Relaxed surfaces of Li3NbO4 (I-43m)

Miller indices refer to the conventional cell with roughly a = 8.4 Å. A slab's termination, or an adsorbate's site, needn't be the most stable one. Unless it was free, the lattice is the bulk crystal's, which may come from another functional.

A (100) slab (36 Li, 12 Nb and 48 O atoms), relaxed in r2SCAN:
96
Lattice="8.396 0 0 0 8.396 0 0 0 25.5889" pbc="T T F"
O 3.298 3.298 7.379
O 5.098 5.098 7.379
Li 3.204 0.92 7.492
Li 7.325 1.071 7.519
O 5.194 1.213 7.471
Li 0.92 3.204 7.492
O 7.182 3.202 7.471
O 1.213 5.194 7.471
Li 7.476 5.192 7.492
O 3.202 7.182 7.471
Li 1.071 7.325 7.519
Li 5.192 7.476 7.492
O 1.04 1.04 7.651
Nb 5.309 3.087 7.741
Nb 3.087 5.309 7.741
O 7.356 7.356 7.651
Nb 1.187 1.187 9.493
Nb 7.209 7.209 9.493
O 5.241 3.155 9.589
O 3.155 5.241 9.589
O 3.055 1.039 9.655
Li 5.086 1.008 9.663
O 7.44 0.956 9.721
O 1.039 3.055 9.655
Li 7.388 3.31 9.663
Li 1.008 5.086 9.663
O 7.357 5.341 9.655
O 0.956 7.44 9.721
Li 3.31 7.388 9.663
O 5.341 7.357 9.655
Li 3.167 3.167 9.862
Li 5.229 5.229 9.862
O 0.95 0.95 11.647
Li 5.223 3.173 11.638
Li 3.173 5.223 11.638
O 7.446 7.446 11.647
Li 3.307 1.015 11.712
O 5.351 1.03 11.726
O 7.366 3.045 11.726
Li 1.015 3.307 11.712
Li 7.381 5.089 11.712
O 1.03 5.351 11.726
O 3.045 7.366 11.726
Li 5.089 7.381 11.712
Nb 7.217 1.179 11.865
O 3.164 3.164 11.857
O 5.232 5.232 11.857
Nb 1.179 7.217 11.865
O 7.362 1.034 13.732
Nb 3.019 3.019 13.724
Nb 5.377 5.377 13.724
O 1.034 7.362 13.732
Li 5.213 0.891 13.877
O 3.168 1.153 13.863
O 1.153 3.168 13.863
O 5.148 3.248 13.942
Li 7.505 3.183 13.877
O 3.248 5.148 13.942
Li 0.891 5.213 13.877
O 7.243 5.228 13.863
O 5.228 7.243 13.863
Li 3.183 7.505 13.877
Li 1.025 1.025 13.951
Li 7.371 7.371 13.951
Li 7.365 1.031 15.727
Li 1.031 7.365 15.727
Li 3.19 0.888 15.926
O 5.237 1.143 15.933
Li 0.888 3.19 15.926
O 3.242 3.242 15.868
O 7.253 3.159 15.933
O 1.143 5.237 15.933
O 5.154 5.154 15.868
Li 7.508 5.206 15.926
O 3.159 7.253 15.933
Li 5.206 7.508 15.926
O 1.043 1.043 16
O 7.353 7.353 16
Nb 5.385 3.011 16.096
Nb 3.011 5.385 16.096
Nb 1.111 1.111 17.848
Nb 7.285 7.285 17.848
O 5.238 3.158 17.938
O 3.158 5.238 17.938
O 2.984 0.996 18.118
Li 5.118 0.994 18.097
O 0.996 2.984 18.118
Li 3.127 3.127 18.069
Li 7.402 3.278 18.097
Li 0.994 5.118 18.097
Li 5.269 5.269 18.069
O 7.4 5.411 18.118
Li 3.278 7.402 18.097
O 5.411 7.4 18.118
O 7.496 0.9 18.21
O 0.9 7.496 18.21

A (310) slab (48 Li, 16 Nb and 64 O atoms), relaxed in r2SCAN:
128
Lattice="8.396 0 0 -4.198 13.2752 0 0 0 26.6915" pbc="T T F"
O 5.381 2.974 7.456
Li 7.203 3.266 7.595
Li 5.033 4.847 7.869
O -0.799 5.022 7.953
Li 1.161 5.238 7.984
O 3.096 4.925 8.195
O 0.876 7.018 8.487
O 5.394 0.229 8.628
O 5.398 6.782 8.597
Li 3.406 6.804 8.748
Nb -1.149 6.628 8.89
Nb 5.287 2.007 8.992
Li 7.185 0.153 9.07
O 7.29 2.101 9.249
O -0.932 8.585 9.284
O 3.253 2.173 9.445
O 3.033 8.621 9.363
Li 5.125 8.638 9.354
Li 0.821 2.238 9.601
Nb 1.159 8.618 9.618
Nb 3.025 4.245 9.915
O 0.985 10.461 9.903
Li -1.051 10.523 10.001
Li -0.897 4.026 10.104
O 5.132 3.993 10.082
O 1.144 4.054 10.059
Li 3.195 10.5 10.072
Li 0.838 12.343 10.117
O -3.146 10.499 10.179
O -1.052 6.029 10.637
O 3.23 12.479 10.685
O -1.046 12.654 10.678
O 3.151 5.92 10.774
Li -3.086 12.448 10.774
Li 5.207 6.081 10.865
Li 1.026 5.91 11.028
O 1.177 1.321 11.225
O 5.15 1.504 11.203
Nb 3.076 1.128 11.302
Li 7.446 1.437 11.31
O 1.056 7.954 11.344
Li 3.189 7.781 11.442
O 5.238 7.99 11.479
Li -1.007 7.837 11.635
O 3.24 3.281 11.902
Nb -2.997 9.801 11.909
Li 0.964 3.324 12.013
O 7.234 3.318 11.97
Nb 5.349 3.414 12.128
O -1.135 9.906 12.081
Li 0.877 9.97 12.089
O 3.241 9.983 12.159
Nb 2.99 12.093 12.521
Li -0.853 11.911 12.63
O 5.237 5.218 12.688
Li -1.045 5.339 12.733
O -3.246 11.81 12.692
O 1.151 11.902 12.667
O 1.024 5.309 12.846
Li 3.178 5.427 12.755
O 3.176 0.725 13.146
O 7.359 0.55 13.212
Li 1.031 0.845 13.319
Li 1.024 7.299 13.322
Li 5.222 0.666 13.369
Li 5.229 7.12 13.373
O -1.022 7.24 13.546
O 3.161 7.415 13.479
O 5.222 2.656 13.846
Li 7.376 2.538 13.937
Li 3.153 2.626 13.959
O 1.039 2.747 14.004
O 1.151 9.338 14.024
O 5.15 9.43 14
Li -0.853 9.329 14.062
Nb 2.99 9.147 14.171
O 3.241 11.258 14.532
Nb 1.151 4.551 14.564
O -1.135 11.334 14.61
Li 0.877 11.27 14.603
O 3.036 4.647 14.722
Li 5.162 4.641 14.679
O -0.958 4.685 14.79
Nb -2.997 11.44 14.782
Li 3.191 0.128 15.057
Li 7.387 0.184 15.249
O -3.158 13.25 15.212
O 5.254 0.012 15.348
Li 3.248 6.528 15.382
Nb -1.122 6.837 15.389
O 0.952 6.462 15.488
O 5.375 6.645 15.467
Li 5.224 2.055 15.663
Li 1.009 1.884 15.827
O 7.349 2.045 15.917
Li 5.31 8.793 15.917
O -1.046 8.586 16.013
O 3.23 8.761 16.007
O 3.146 1.936 16.054
O -3.146 10.741 16.512
Li 3.301 3.939 16.588
O 5.342 3.911 16.632
O 0.934 3.972 16.609
Li 0.838 8.898 16.574
Li 3.195 10.741 16.619
Li -1.051 10.717 16.691
Nb -1.173 3.72 16.777
O 0.985 10.78 16.789
Li 5.019 5.727 17.09
Nb 1.159 12.622 17.073
O -0.945 5.792 17.246
Li -3.271 12.603 17.337
O 3.033 12.62 17.329
O 3.092 5.864 17.443
O -0.932 12.656 17.408
Li 2.987 7.812 17.621
Nb 1.089 5.958 17.699
Nb 3.049 1.337 17.802
Li 7.604 1.161 17.944
O 1.2 1.183 18.095
O 1.196 7.736 18.064
O 5.074 0.947 18.204
O 7.294 3.04 18.497
Li 5.359 2.727 18.707
O 3.399 2.944 18.738
Li 0.835 3.119 18.823
Li 3.005 4.699 19.096
O 1.183 4.991 19.236
